Relaxed structures from a DFT study of these cases:
- the reaction Hf* + F* + HCl(g) → HfCl* + HF(g) at the added Hf atom (originally bonded to 6 F) on HfF4(100) with one added HfF4 unit
- the added Hf atom (originally bonded to 6 F) carrying 1 Cl (the surface has 1 F fewer) on HfF4(100) with one added HfF4 unit
- the reaction Hf* + 4 F* + HCl(g) → HfF3Cl(g) + HF(g) at the added Hf atom (originally bonded to 6 F) on HfF4(100) with one added HfF4 unit
- the reaction Hf* + 4 F* → HfF4(g) at the added Hf atom (originally bonded to 6 F) on HfF4(100) with one added HfF4 unit
- the reaction HfCl* + 3 F* → HfF3Cl(g) at the added Hf atom (originally bonded to 6 F) on HfF4(100) with one added HfF4 unit
- the etch reaction HfF4(s) + HCl(g) → HfF3Cl(g) + HF(g) of bulk HfF4 (C2/c)
- the reaction Hf* + 4 F* + SiCl4(g) → HfF3Cl(g) + SiFCl3(g) at the added Hf atom (originally bonded to 6 F) on HfF4(100) with one added HfF4 unit
- the reaction Hf* + F* + SiCl4(g) → HfCl* + SiFCl3(g) at the added Hf atom (originally bonded to 6 F) on HfF4(100) with one added HfF4 unit

They can include metastable forms and reference structures, such as a clean host or a free molecule. Learned potentials proposed many of the starting structures, and made any amorphous part.

A slab (132 F and 33 Hf atoms), relaxed in r2SCAN+rVV10 with the first 54 atoms held:
165
Lattice="12.5099 0 0 -3.1301 12.1119 0 0 0 35" pbc="T T F"
F 6.862 3.337 6
F -0.847 4.198 6.009
F -0.958 9.393 6
F 3.844 10.254 6.009
F 12.185 1.041 6.611
F 3.534 3.062 6.595
F 4.365 7.097 6.611
F 8.224 9.118 6.595
F 9.27 5.714 6.898
F 1.45 11.769 6.898
F 7.005 0.626 7.086
F -0.815 6.682 7.086
F 9.272 3.13 7.294
F 1.452 9.186 7.294
Hf 7.364 2.529 7.61
Hf 10.753 4.718 7.566
Hf -0.456 8.585 7.61
Hf 2.933 10.774 7.566
F 1.586 2.205 8.095
F 6.276 8.261 8.095
F 4.196 5.037 8.199
F 8.885 11.093 8.199
F 5.468 2.561 8.308
F 10.158 8.617 8.308
F 11.482 2.902 8.389
F 3.661 8.958 8.389
Hf -0.117 1.059 8.47
Hf 3.429 3.119 8.461
Hf 4.573 7.115 8.47
Hf 8.118 9.175 8.461
F 7.421 4.031 8.985
F -0.319 5.206 9.028
F -0.399 10.087 8.985
F 4.371 11.262 9.028
F 1.973 4.347 9.243
F 6.662 10.404 9.243
F 10.512 0.708 9.254
F 3.602 1.217 9.28
F 8.157 1.512 9.276
F 6.129 6.044 9.302
F 2.691 6.764 9.254
F 8.292 7.274 9.28
F 0.337 7.568 9.277
F -1.691 12.1 9.302
F 9.638 5.04 9.384
F 1.818 11.096 9.384
F 0.243 1.979 10.409
F 4.248 3.604 10.396
Hf 7.881 5.522 10.368
Hf 1.084 5.927 10.354
F 4.932 8.034 10.409
F 8.938 9.661 10.396
Hf 0.06 11.578 10.368
Hf 5.774 11.983 10.354
F 7.172 0.333 11.418
F 6.29 4.59 11.42
F 2.769 5.385 11.432
F -0.666 6.397 11.399
F 0.864 9.91 11.369
F 5.279 10.255 11.45
F -1.517 10.651 11.422
F 7.441 11.437 11.421
F 4.658 0.383 11.51
F 2.287 0.935 11.505
F 9.456 1.516 11.521
F 8.684 3.913 11.46
F 0.605 4.204 11.473
F 9.35 6.43 11.518
F 6.974 6.969 11.521
F 1.626 7.548 11.537
F -0.025 0.387 12.273
Hf 0.913 2.27 12.334
Hf 4.388 4.418 12.319
F 4.694 6.43 12.331
Hf 5.606 8.325 12.335
F 7.473 9.126 12.349
Hf 9.068 10.482 12.298
F 2.797 3.074 12.392
F 5.201 2.569 12.731
F 3.613 8.591 12.744
F 9.86 8.627 12.737
F 11.439 2.581 12.774
F 2.599 10.794 12.936
Hf 5.98 0.7 13.124
F 7.566 2.05 13.133
Hf 9.425 2.867 13.131
F 10.339 4.76 13.146
Hf 10.653 6.775 13.129
F -0.266 8.161 13.148
Hf 1.613 8.955 13.072
F -0.113 5.771 13.795
F 0.322 10.407 13.761
F 8.04 4.217 13.947
F 5.657 4.759 13.948
F 5.595 9.677 13.93
F -2.171 10.842 13.908
F 4.09 0.564 13.993
F 9.733 0.948 14.019
F 1.546 1.145 13.97
F 0.975 3.572 14.004
F 3.154 4.917 14.025
F 8.676 6.601 13.986
F 6.269 7.274 14.041
F 7.864 10.931 13.961
F 4.463 11.825 14.011
F 1.915 7.145 14.093
F 2.407 9.455 15.023
Hf -0.657 11.706 15.027
F 6.143 1.4 15.102
F 10.036 3.155 15.069
Hf 1.397 5.316 15.062
Hf 7.153 5.685 15.087
F -1.745 7.345 15.058
Hf 6.16 11.301 15.102
F -0.9 9.718 15.721
F -0.276 4.393 16.035
F 2.82 1.366 16.053
F 6.98 9.686 16.067
F 6.726 3.849 16.168
F 8.832 5.154 16.188
F 5.397 6.017 16.181
F 0.423 6.734 16.157
F 4.498 10.434 16.178
F 1.041 11.308 16.199
F 8.426 0.719 16.269
F 2.148 3.893 16.42
F 2.809 6.3 16.36
F 7.533 7.226 16.433
F -2.181 11.856 16.401
F 7.648 12.048 16.37
Hf 2.581 10.191 16.942
Hf 6.97 1.976 16.997
Hf 10.444 4.098 16.983
F 11.335 2.199 17.069
F 4.934 2.331 17.146
Hf -0.927 8.069 17.063
F 1.113 8.825 17.054
F 9.597 8.489 17.191
F 10.758 6.105 17.282
F 6.254 0.001 17.407
F 8.761 2.926 17.379
F 3.616 8.516 17.58
Hf 3.03 2.588 17.777
Hf 4.178 6.525 17.824
Hf 12.104 0.46 17.904
F 1.073 1.937 17.931
Hf 7.583 8.734 17.909
F 4.082 4.515 17.951
F -0.917 9.925 18.124
F 8.59 10.555 18.17
F 3.384 0.67 18.394
F 5.939 7.261 18.376
F 6.126 9.807 18.535
F 10.722 4.017 18.835
F -0.361 7.546 18.784
F 1.668 10.51 18.806
F 6.826 2.107 18.865
F 10.964 0.809 19.343
F -2.05 11.939 19.317
F 3.282 6.555 19.467
F 8.277 7.988 19.489
F 2.802 2.999 19.593
Hf -0.185 11.112 19.671
F -0.661 9.757 20.873
F 3.707 0.113 20.989

A slab (1 Cl, 131 F and 33 Hf atoms), relaxed in r2SCAN+rVV10 with the first 54 atoms held:
165
Lattice="12.5099 0 0 -3.1301 12.1119 0 0 0 35" pbc="T T F"
F 6.862 3.337 6
F -0.847 4.198 6.009
F -0.958 9.393 6
F 3.844 10.254 6.009
F 12.185 1.041 6.611
F 3.534 3.062 6.595
F 4.365 7.097 6.611
F 8.224 9.118 6.595
F 9.27 5.714 6.898
F 1.45 11.769 6.898
F 7.005 0.626 7.086
F -0.815 6.682 7.086
F 9.272 3.13 7.294
F 1.452 9.186 7.294
Hf 7.364 2.529 7.61
Hf 10.753 4.718 7.566
Hf -0.456 8.585 7.61
Hf 2.933 10.774 7.566
F 1.586 2.205 8.095
F 6.276 8.261 8.095
F 4.196 5.037 8.199
F 8.885 11.093 8.199
F 5.468 2.561 8.308
F 10.158 8.617 8.308
F 11.482 2.902 8.389
F 3.661 8.958 8.389
Hf -0.117 1.059 8.47
Hf 3.429 3.119 8.461
Hf 4.573 7.115 8.47
Hf 8.118 9.175 8.461
F 7.421 4.031 8.985
F -0.319 5.206 9.028
F -0.399 10.087 8.985
F 4.371 11.262 9.028
F 1.973 4.347 9.243
F 6.662 10.404 9.243
F 10.512 0.708 9.254
F 3.602 1.217 9.28
F 8.157 1.512 9.276
F 6.129 6.044 9.302
F 2.691 6.764 9.254
F 8.292 7.274 9.28
F 0.337 7.568 9.277
F -1.691 12.1 9.302
F 9.638 5.04 9.384
F 1.818 11.096 9.384
F 0.243 1.979 10.409
F 4.248 3.604 10.396
Hf 7.881 5.522 10.368
Hf 1.084 5.927 10.354
F 4.932 8.034 10.409
F 8.938 9.661 10.396
Hf 0.06 11.578 10.368
Hf 5.774 11.983 10.354
F 7.172 0.334 11.418
F 6.29 4.59 11.42
F 2.769 5.385 11.432
F -0.666 6.397 11.4
F 0.864 9.909 11.368
F 5.279 10.254 11.45
F -1.517 10.651 11.421
F 7.441 11.437 11.422
F 4.658 0.383 11.509
F 2.286 0.936 11.505
F 9.457 1.516 11.521
F 8.683 3.914 11.462
F 0.606 4.204 11.473
F 9.351 6.431 11.518
F 6.974 6.97 11.521
F 1.626 7.548 11.537
F -0.025 0.388 12.273
Hf 0.913 2.27 12.334
Hf 4.389 4.418 12.319
F 4.694 6.429 12.332
Hf 5.606 8.325 12.335
F 7.473 9.126 12.349
Hf 9.068 10.482 12.298
F 2.797 3.074 12.393
F 5.202 2.57 12.73
F 3.613 8.59 12.744
F 9.86 8.627 12.737
F 11.439 2.582 12.774
F 2.599 10.794 12.932
Hf 5.98 0.7 13.124
F 7.567 2.05 13.134
Hf 9.425 2.867 13.133
F 10.338 4.761 13.148
Hf 10.652 6.775 13.129
F -0.267 8.161 13.149
Hf 1.613 8.955 13.071
F -0.114 5.771 13.796
F 0.323 10.408 13.76
F 5.657 4.759 13.949
F 5.596 9.678 13.93
F -2.17 10.842 13.906
F 4.091 0.565 13.992
F 9.733 0.947 14.019
F 1.547 1.145 13.97
F 0.975 3.571 14.004
F 8.04 4.215 13.951
F 3.153 4.918 14.024
F 8.674 6.599 13.986
F 6.27 7.275 14.042
F 7.866 10.931 13.963
F 4.461 11.825 14.014
F 1.914 7.145 14.093
F 2.412 9.457 15.019
Hf -0.657 11.707 15.026
F 6.143 1.404 15.102
F 10.039 3.153 15.07
Hf 1.398 5.315 15.062
Hf 7.152 5.685 15.089
F -1.746 7.345 15.058
Hf 6.161 11.3 15.104
F -0.903 9.717 15.715
F -0.273 4.39 16.039
F 2.82 1.366 16.051
F 6.983 9.685 16.069
F 6.723 3.852 16.174
F 8.833 5.154 16.189
F 5.395 6.023 16.18
F 0.422 6.732 16.156
F 4.501 10.435 16.179
F 1.042 11.308 16.195
F 8.426 0.72 16.27
F 2.15 3.891 16.42
F 2.807 6.299 16.359
F 7.535 7.225 16.437
F -2.184 11.857 16.397
F 7.647 12.048 16.374
Hf 2.582 10.191 16.939
Hf 6.97 1.976 16.998
Hf 10.444 4.099 16.985
F 1.114 8.824 17.044
F 11.334 2.199 17.078
Hf -0.925 8.072 17.058
F 4.934 2.326 17.153
F 9.601 8.491 17.197
F 10.761 6.106 17.282
F 6.254 0 17.405
F 8.761 2.927 17.378
F 3.616 8.517 17.576
Hf 3.03 2.586 17.777
Hf 4.173 6.524 17.825
Hf 12.106 0.457 17.908
F 1.074 1.932 17.932
Hf 7.582 8.732 17.912
F 4.087 4.515 17.951
F -0.901 9.948 18.112
F 8.589 10.552 18.171
F 3.377 0.661 18.391
F 5.934 7.258 18.382
F 6.124 9.804 18.537
F 10.713 4.021 18.838
F -0.362 7.558 18.782
F 1.666 10.506 18.801
F 6.83 2.103 18.866
F -2.045 11.927 19.319
F 10.97 0.802 19.351
F 3.254 6.56 19.455
F 8.276 7.987 19.491
F 2.794 3.014 19.587
Hf -0.181 11.104 19.675
F -0.667 9.696 20.804
Cl 3.852 0.303 21.375

A slab (1 Cl, 131 F and 33 Hf atoms), relaxed in r2SCAN+rVV10 with the first 54 atoms held:
165
Lattice="12.5099 0 0 -3.1301 12.1119 0 0 0 35" pbc="T T F"
F 6.862 3.337 6
F -0.847 4.198 6.009
F -0.958 9.393 6
F 3.844 10.254 6.009
F 12.185 1.041 6.611
F 3.534 3.062 6.595
F 4.365 7.097 6.611
F 8.224 9.118 6.595
F 9.27 5.714 6.898
F 1.45 11.769 6.898
F 7.005 0.626 7.086
F -0.815 6.682 7.086
F 9.272 3.13 7.294
F 1.452 9.186 7.294
Hf 7.364 2.529 7.61
Hf 10.753 4.718 7.566
Hf -0.456 8.585 7.61
Hf 2.933 10.774 7.566
F 1.586 2.205 8.095
F 6.276 8.261 8.095
F 4.196 5.037 8.199
F 8.885 11.093 8.199
F 5.468 2.561 8.308
F 10.158 8.617 8.308
F 11.482 2.902 8.389
F 3.661 8.958 8.389
Hf -0.117 1.059 8.47
Hf 3.429 3.119 8.461
Hf 4.573 7.115 8.47
Hf 8.118 9.175 8.461
F 7.421 4.031 8.985
F -0.319 5.206 9.028
F -0.399 10.087 8.985
F 4.371 11.262 9.028
F 1.973 4.347 9.243
F 6.662 10.404 9.243
F 10.512 0.708 9.254
F 3.602 1.217 9.28
F 8.157 1.512 9.276
F 6.129 6.044 9.302
F 2.691 6.764 9.254
F 8.292 7.274 9.28
F 0.337 7.568 9.277
F -1.691 12.1 9.302
F 9.638 5.04 9.384
F 1.818 11.096 9.384
F 0.243 1.979 10.409
F 4.248 3.604 10.396
Hf 7.881 5.522 10.368
Hf 1.084 5.927 10.354
F 4.932 8.034 10.409
F 8.938 9.661 10.396
Hf 0.06 11.578 10.368
Hf 5.774 11.983 10.354
F 7.17 0.326 11.419
F 6.288 4.59 11.42
F 2.769 5.388 11.433
F -0.661 6.393 11.407
F 0.859 9.918 11.382
F 5.283 10.254 11.446
F -1.518 10.652 11.419
F 7.446 11.44 11.419
F 4.657 0.385 11.512
F 2.286 0.933 11.507
F 9.457 1.52 11.513
F 8.68 3.915 11.459
F 0.608 4.202 11.475
F 9.352 6.433 11.518
F 6.974 6.969 11.521
F 1.628 7.553 11.53
F -0.021 0.388 12.286
Hf 0.913 2.268 12.34
Hf 4.385 4.419 12.319
F 4.693 6.431 12.334
Hf 5.608 8.325 12.33
F 7.476 9.125 12.345
Hf 9.073 10.481 12.297
F 2.793 3.076 12.389
F 5.19 2.569 12.733
F 3.615 8.593 12.736
F 9.863 8.628 12.737
F 11.438 2.584 12.768
F 2.592 10.794 12.946
Hf 5.975 0.704 13.123
F 7.562 2.054 13.114
Hf 9.423 2.871 13.125
F 10.334 4.763 13.138
Hf 10.653 6.777 13.137
F -0.263 8.154 13.148
Hf 1.617 8.947 13.074
F -0.123 5.768 13.818
F 0.328 10.38 13.804
F 5.659 4.759 13.945
F 5.597 9.685 13.917
F -2.16 10.838 13.91
F 4.094 0.546 14.01
F 9.728 0.953 14
F 1.564 1.145 13.984
F 0.968 3.569 14.011
F 8.037 4.21 13.96
F 3.153 4.903 14.03
F 8.672 6.597 13.983
F 6.27 7.28 14.039
F 7.87 10.935 13.951
F 4.451 11.834 14.016
F 1.921 7.124 14.084
F 2.422 9.417 15.016
F 6.139 1.445 15.089
F 10.044 3.171 15.06
Hf 1.399 5.31 15.075
Hf 7.148 5.688 15.083
F -1.752 7.359 15.064
Hf 6.163 11.307 15.082
Hf -0.656 11.696 15.051
F -0.921 9.73 15.77
F 2.837 1.33 16.095
F -0.263 4.415 16.059
F 6.995 9.703 16.058
F 6.707 3.865 16.192
F 8.829 5.171 16.191
F 5.389 6.025 16.162
F 0.43 6.767 16.157
F 4.528 10.435 16.159
F 1.052 11.279 16.227
F 8.43 0.734 16.25
F 7.648 12.076 16.317
F 2.154 3.852 16.423
F 2.798 6.248 16.377
F 7.529 7.237 16.426
F -2.205 11.867 16.403
Hf 2.629 10.175 16.922
Hf 6.973 1.98 16.99
F 11.338 2.228 17.025
Hf 10.44 4.117 16.977
Hf -0.917 8.085 17.095
F 1.117 8.859 17.092
F 4.93 2.293 17.211
F 9.606 8.495 17.23
F 6.259 0.002 17.333
F 10.766 6.121 17.292
F 8.761 2.94 17.364
F 3.675 8.458 17.439
Hf 3.015 2.56 17.81
Hf 4.19 6.497 17.826
Hf 12.047 0.483 17.877
F 1.048 1.93 17.942
Hf 7.565 8.733 17.905
F 4.085 4.491 17.97
F 8.531 10.572 18.141
F -0.903 9.965 18.193
F 5.958 7.207 18.391
F 3.309 0.636 18.491
F 6.07 9.765 18.508
F 10.717 4.016 18.827
F -0.369 7.566 18.822
F 6.871 2.052 18.864
F 10.8 0.828 19.228
Cl 2.027 10.356 19.392
F -2.218 11.968 19.36
F 3.265 6.599 19.451
F 8.259 8.04 19.508
F 2.76 3.02 19.611
Hf -0.397 11.143 19.834
F -0.983 9.789 20.985
F 3.271 0.23 21.182

A slab (1 Cl, 131 F and 33 Hf atoms), relaxed in r2SCAN+rVV10 with the first 54 atoms held:
165
Lattice="12.5099 0 0 -3.1301 12.1119 0 0 0 35" pbc="T T F"
F 6.862 3.337 6
F -0.847 4.198 6.009
F -0.958 9.393 6
F 3.844 10.254 6.009
F 12.185 1.041 6.611
F 3.534 3.062 6.595
F 4.365 7.097 6.611
F 8.224 9.118 6.595
F 9.27 5.714 6.898
F 1.45 11.769 6.898
F 7.005 0.626 7.086
F -0.815 6.682 7.086
F 9.272 3.13 7.294
F 1.452 9.186 7.294
Hf 7.364 2.529 7.61
Hf 10.753 4.718 7.566
Hf -0.456 8.585 7.61
Hf 2.933 10.774 7.566
F 1.586 2.205 8.095
F 6.276 8.261 8.095
F 4.196 5.037 8.199
F 8.885 11.093 8.199
F 5.468 2.561 8.308
F 10.158 8.617 8.308
F 11.482 2.902 8.389
F 3.661 8.958 8.389
Hf -0.117 1.059 8.47
Hf 3.429 3.119 8.461
Hf 4.573 7.115 8.47
Hf 8.118 9.175 8.461
F 7.421 4.031 8.985
F -0.319 5.206 9.028
F -0.399 10.087 8.985
F 4.371 11.262 9.028
F 1.973 4.347 9.243
F 6.662 10.404 9.243
F 10.512 0.708 9.254
F 3.602 1.217 9.28
F 8.157 1.512 9.276
F 6.129 6.044 9.302
F 2.691 6.764 9.254
F 8.292 7.274 9.28
F 0.337 7.568 9.277
F -1.691 12.1 9.302
F 9.638 5.04 9.384
F 1.818 11.096 9.384
F 0.243 1.979 10.409
F 4.248 3.604 10.396
Hf 7.881 5.522 10.368
Hf 1.084 5.927 10.354
F 4.932 8.034 10.409
F 8.938 9.661 10.396
Hf 0.06 11.578 10.368
Hf 5.774 11.983 10.354
F 7.139 0.379 11.358
F 8.717 3.879 11.392
F 6.301 4.584 11.431
F 2.773 5.381 11.418
F -0.684 6.417 11.379
F 0.901 9.926 11.363
F -1.526 10.648 11.431
F 7.436 11.425 11.438
F 4.644 0.382 11.53
F 2.273 0.919 11.498
F 9.453 1.49 11.538
F 0.602 4.209 11.476
F 9.335 6.42 11.532
F 6.959 6.963 11.53
F 1.611 7.538 11.547
F 5.267 10.262 11.469
F -0.041 0.381 12.301
Hf 0.917 2.253 12.331
F 2.791 3.058 12.344
Hf 4.381 4.417 12.302
F 4.676 6.436 12.328
Hf 5.589 8.331 12.336
F 7.464 9.115 12.345
Hf 9.07 10.476 12.319
F 5.197 2.582 12.746
F 9.864 8.626 12.731
F 11.439 2.588 12.756
F 3.607 8.618 12.76
F 2.614 10.82 13.034
Hf 5.99 0.714 13.107
F 7.563 2.114 13.143
Hf 9.433 2.888 13.09
F 10.37 4.766 13.116
Hf 10.677 6.787 13.119
Hf 1.599 8.977 13.111
F -0.27 8.185 13.162
F 0.245 10.5 13.641
F 8.042 4.344 13.745
F -0.093 5.781 13.742
F 4.653 11.885 13.719
F 4.119 0.605 14.036
F 1.574 1.122 13.959
F 0.96 3.539 13.992
F 3.143 4.837 13.98
F 5.62 4.786 13.964
F 8.73 6.65 13.996
F 1.935 7.087 14.039
F 6.249 7.243 14.038
F 5.62 9.625 14.005
F -2.214 10.822 13.969
F 7.813 10.858 14.007
F 9.807 1.02 14.059
Hf 1.397 5.295 15.005
Hf 7.195 5.665 14.991
F 2.105 9.398 15.033
F 6.229 1.259 15.091
F 9.884 3.254 15.059
F -1.669 7.318 15.072
Hf 6.088 11.369 15.051
Hf -0.606 11.702 15.05
F -0.779 9.666 15.711
F 4.218 10.71 15.848
F 6.846 3.719 15.911
F -0.363 4.45 15.929
F 2.776 1.385 16.08
F 2.932 6.118 16.18
F 0.54 6.726 16.211
F 7.613 7.414 16.2
F 8.472 0.753 16.307
F 8.756 5.229 16.263
F 1.012 11.332 16.278
F 7.71 12.025 16.253
F 2.038 3.877 16.413
F 5.679 5.889 16.377
F -2.169 11.795 16.426
F 6.525 9.861 16.483
F 3.725 8.356 16.691
F 11.312 2.231 16.917
Hf 6.944 1.996 17
F 4.9 2.475 17.036
Hf 10.417 4.133 16.961
Hf -0.792 8.067 17.09
Hf 2.65 10.215 17.101
F 9.649 8.501 17.173
F 10.767 6.135 17.278
F 1.211 8.778 17.305
F 8.758 2.962 17.426
F 6.194 0.144 17.473
Hf 4.207 6.662 17.627
Hf 7.732 8.715 17.724
Hf 12.074 0.531 17.794
Hf 3.008 2.667 17.769
F 1.018 1.983 17.908
F 3.999 4.656 17.974
F 5.888 7.751 18.148
F -0.968 9.928 18.118
F 8.382 10.565 18.171
F 3.315 0.791 18.463
F 3.903 9.985 18.516
F 6.714 2.374 18.831
F 10.838 3.996 18.783
F -0.447 7.539 18.86
F 1.467 10.69 18.873
F 10.826 0.821 19.161
F 3.285 7.006 19.214
F -2.194 11.936 19.225
F 8.096 8.039 19.429
F 2.686 3.149 19.553
Hf -0.315 11.178 19.69
F -0.804 9.74 20.786
Cl 3.417 0.429 21.481

A slab (1 Cl, 131 F and 33 Hf atoms), relaxed in r2SCAN+rVV10 with the first 54 atoms held:
165
Lattice="12.5099 0 0 -3.1301 12.1119 0 0 0 35" pbc="T T F"
F 6.862 3.337 6
F -0.847 4.198 6.009
F -0.958 9.393 6
F 3.844 10.254 6.009
F 12.185 1.041 6.611
F 3.534 3.062 6.595
F 4.365 7.097 6.611
F 8.224 9.118 6.595
F 9.27 5.714 6.898
F 1.45 11.769 6.898
F 7.005 0.626 7.086
F -0.815 6.682 7.086
F 9.272 3.13 7.294
F 1.452 9.186 7.294
Hf 7.364 2.529 7.61
Hf 10.753 4.718 7.566
Hf -0.456 8.585 7.61
Hf 2.933 10.774 7.566
F 1.586 2.205 8.095
F 6.276 8.261 8.095
F 4.196 5.037 8.199
F 8.885 11.093 8.199
F 5.468 2.561 8.308
F 10.158 8.617 8.308
F 11.482 2.902 8.389
F 3.661 8.958 8.389
Hf -0.117 1.059 8.47
Hf 3.429 3.119 8.461
Hf 4.573 7.115 8.47
Hf 8.118 9.175 8.461
F 7.421 4.031 8.985
F -0.319 5.206 9.028
F -0.399 10.087 8.985
F 4.371 11.262 9.028
F 1.973 4.347 9.243
F 6.662 10.404 9.243
F 10.512 0.708 9.254
F 3.602 1.217 9.28
F 8.157 1.512 9.276
F 6.129 6.044 9.302
F 2.691 6.764 9.254
F 8.292 7.274 9.28
F 0.337 7.568 9.277
F -1.691 12.1 9.302
F 9.638 5.04 9.384
F 1.818 11.096 9.384
F 0.243 1.979 10.409
F 4.248 3.604 10.396
Hf 7.881 5.522 10.368
Hf 1.084 5.927 10.354
F 4.932 8.034 10.409
F 8.938 9.661 10.396
Hf 0.06 11.578 10.368
Hf 5.774 11.983 10.354
F 7.174 0.333 11.423
F 6.288 4.589 11.421
F 2.769 5.387 11.434
F -0.665 6.39 11.402
F 0.856 9.92 11.385
F 5.281 10.255 11.447
F -1.517 10.651 11.419
F 7.444 11.44 11.419
F 4.661 0.39 11.503
F 2.286 0.932 11.51
F 9.455 1.522 11.511
F 8.683 3.913 11.455
F 0.608 4.202 11.474
F 9.349 6.428 11.525
F 6.973 6.966 11.522
F 1.628 7.552 11.531
F -0.021 0.386 12.279
Hf 0.913 2.268 12.339
Hf 4.386 4.418 12.32
F 4.692 6.43 12.336
Hf 5.608 8.324 12.33
F 7.474 9.123 12.339
Hf 9.073 10.48 12.296
F 2.795 3.074 12.39
F 5.194 2.571 12.738
F 3.614 8.594 12.731
F 9.861 8.627 12.738
F 11.438 2.583 12.773
F 2.585 10.796 12.939
Hf 5.971 0.701 13.125
F 7.561 2.054 13.138
Hf 9.421 2.87 13.123
F 10.342 4.762 13.148
Hf 10.657 6.777 13.139
F -0.264 8.156 13.133
Hf 1.617 8.948 13.074
F -0.11 5.775 13.806
F 0.328 10.365 13.826
F 8.037 4.23 13.935
F 5.655 4.762 13.949
F 5.597 9.677 13.919
F -2.158 10.837 13.91
F 7.871 10.927 13.946
F 4.073 0.547 13.983
F 9.731 0.946 13.989
F 1.545 1.145 13.984
F 0.976 3.57 14.009
F 3.154 4.906 14.032
F 8.686 6.608 13.999
F 6.274 7.276 14.04
F 4.452 11.824 14.009
F 1.918 7.135 14.094
F 2.449 9.43 15.007
F 6.126 1.403 15.102
F 10.016 3.159 15.064
Hf 1.4 5.308 15.076
Hf 7.153 5.687 15.083
F -1.728 7.373 15.065
Hf 6.164 11.305 15.078
Hf -0.662 11.704 15.052
F -0.936 9.757 15.803
F -0.285 4.414 16.019
F 2.833 1.353 16.072
F 6.999 9.702 16.055
F 8.435 0.732 16.243
F 6.724 3.842 16.166
F 8.824 5.163 16.194
F 5.405 6.011 16.182
F 0.432 6.739 16.173
F 4.534 10.43 16.167
F 1.07 11.302 16.192
F 7.66 12.081 16.294
F 2.815 6.27 16.366
F 7.539 7.24 16.426
F -2.204 11.887 16.417
F 2.129 3.865 16.451
Hf 2.622 10.182 16.912
Hf 6.979 1.972 16.996
F 11.376 2.236 16.997
Hf 10.442 4.112 16.972
F 1.122 8.84 17.039
Hf -0.904 8.081 17.1
F 4.935 2.3 17.193
F 10.761 6.116 17.29
F 9.623 8.489 17.252
F 8.773 2.93 17.374
F 3.153 12.108 17.378
F 3.64 8.486 17.532
Hf 3.024 2.55 17.807
Hf 4.187 6.502 17.831
Hf 12.028 0.49 17.878
Hf 7.577 8.739 17.901
F 1.063 1.895 17.97
F 4.076 4.494 17.963
F 8.565 10.576 18.106
F -0.841 9.946 18.239
F 3.344 0.608 18.429
F 5.951 7.236 18.381
F 6.102 9.793 18.511
F 10.755 4.001 18.817
F -0.322 7.527 18.804
F 1.825 10.463 18.799
F 6.859 2.09 18.865
F 10.633 0.809 19.086
F 3.285 6.561 19.469
F 8.256 8.046 19.512
F 2.819 2.966 19.623
Hf 0.04 11.042 19.79
Cl -2.266 11.981 20.063
F 4.112 0.065 20.96
F -0.146 9.614 20.982
